Relaxed crystal structures

CdBeTe2 (P-4m2), relaxed in r2SCAN:
{"group": "P-4m2", "cell": {"a": 4.26, "c": 6.28}, "sites": [["Be", "1a", 0, 0, 0], ["Cd", "1c", 0.5, 0.5, 0.5], ["Te", "2g", 0, 0.5, 0.21]]}

CdBe3Te4 (P-4m2), relaxed in r2SCAN:
{"group": "P-4m2", "cell": {"a": 4.119, "c": 12.022}, "sites": [["Cd", "1a", 0, 0, 0], ["Be", "2f", 0.5, 0.5, 0.2691], ["Be", "1d", 0, 0, 0.5], ["Te", "2g", 0, 0.5, 0.1564], ["Te", "2g", 0, 0.5, 0.6152]]}

HgCdBe2Te4 (I-42m), relaxed in r2SCAN:
{"group": "I-42m", "cell": {"a": 6.028, "c": 12.551}, "sites": [["Cd", "2a", 0, 0, 0], ["Hg", "2b", 0, 0, 0.5], ["Be", "4d", 0, 0.5, 0.25], ["Te", "8i", 0.2491, 0.2491, 0.1454]]}

CdZnSi2AsP3 (P1), relaxed in r2SCAN:
{"group": "P1", "cell": {"a": 6.627, "b": 5.566, "c": 5.597, "alpha": 90.08, "beta": 115.42, "gamma": 65.24}, "sites": [["Cd", "1a", 0.2576, 0.8782, 0.3869], ["Zn", "1a", 0.7422, 0.136, 0.6123], ["Si", "1a", 0.2538, 0.3666, 0.8713], ["Si", "1a", 0.7459, 0.6205, 0.1277], ["As", "1a", -0.0103, 0.728, -0.0165], ["P", "1a", -0.0115, 0.2845, 0.505], ["P", "1a", 0.5096, 1.0031, 0.2209], ["P", "1a", 0.5105, 0.4801, 0.7873]]}

CdZnSi2As2P2 (P1), relaxed in r2SCAN:
{"group": "P1", "cell": {"a": 6.668, "b": 5.64, "c": 5.638, "alpha": 89.95, "beta": 115.29, "gamma": 65.53}, "sites": [["Cd", "1a", 0.2576, 0.8782, 0.3869], ["Zn", "1a", 0.7579, 0.147, 0.6202], ["Si", "1a", 0.2584, 0.3788, 0.8602], ["Si", "1a", 0.7582, 0.6189, 0.1207], ["As", "1a", 0.9977, 0.733, 0.9765], ["P", "1a", 0.9984, 0.2908, 0.4992], ["As", "1a", 0.5178, 0.0083, 0.2236], ["P", "1a", 0.5197, 0.4853, 0.7824]]}

MgCdSi2AsP3 (P1), relaxed in r2SCAN:
{"group": "P1", "cell": {"a": 6.641, "b": 5.729, "c": 5.772, "alpha": 89.88, "beta": 116.21, "gamma": 64.49}, "sites": [["Cd", "1a", 0.2576, 0.8782, 0.3869], ["Mg", "1a", 0.7415, 0.1372, 0.6146], ["Si", "1a", 0.2548, 0.3675, 0.8734], ["Si", "1a", 0.7466, 0.6218, 0.1296], ["As", "1a", -0.0044, 0.714, -0.0054], ["P", "1a", -0.0024, 0.2929, 0.5028], ["P", "1a", 0.5041, 0.9983, 0.2079], ["P", "1a", 0.5053, 0.492, 0.7994]]}

MgCdSi2As2P2 (P1), relaxed in r2SCAN:
{"group": "P1", "cell": {"a": 6.691, "b": 5.804, "c": 5.804, "alpha": 89.97, "beta": 116.22, "gamma": 64.8}, "sites": [["Cd", "1a", 0.2576, 0.8782, 0.3869], ["Mg", "1a", 0.7578, 0.1443, 0.6236], ["Si", "1a", 0.2579, 0.3785, 0.8627], ["Si", "1a", 0.7578, 0.6184, 0.1236], ["As", "1a", 0.002, 0.7169, 0.9884], ["P", "1a", 0.0056, 0.2974, 0.4968], ["As", "1a", 0.5128, 0.0028, 0.2116], ["P", "1a", 0.5117, 0.4966, 0.7933]]}
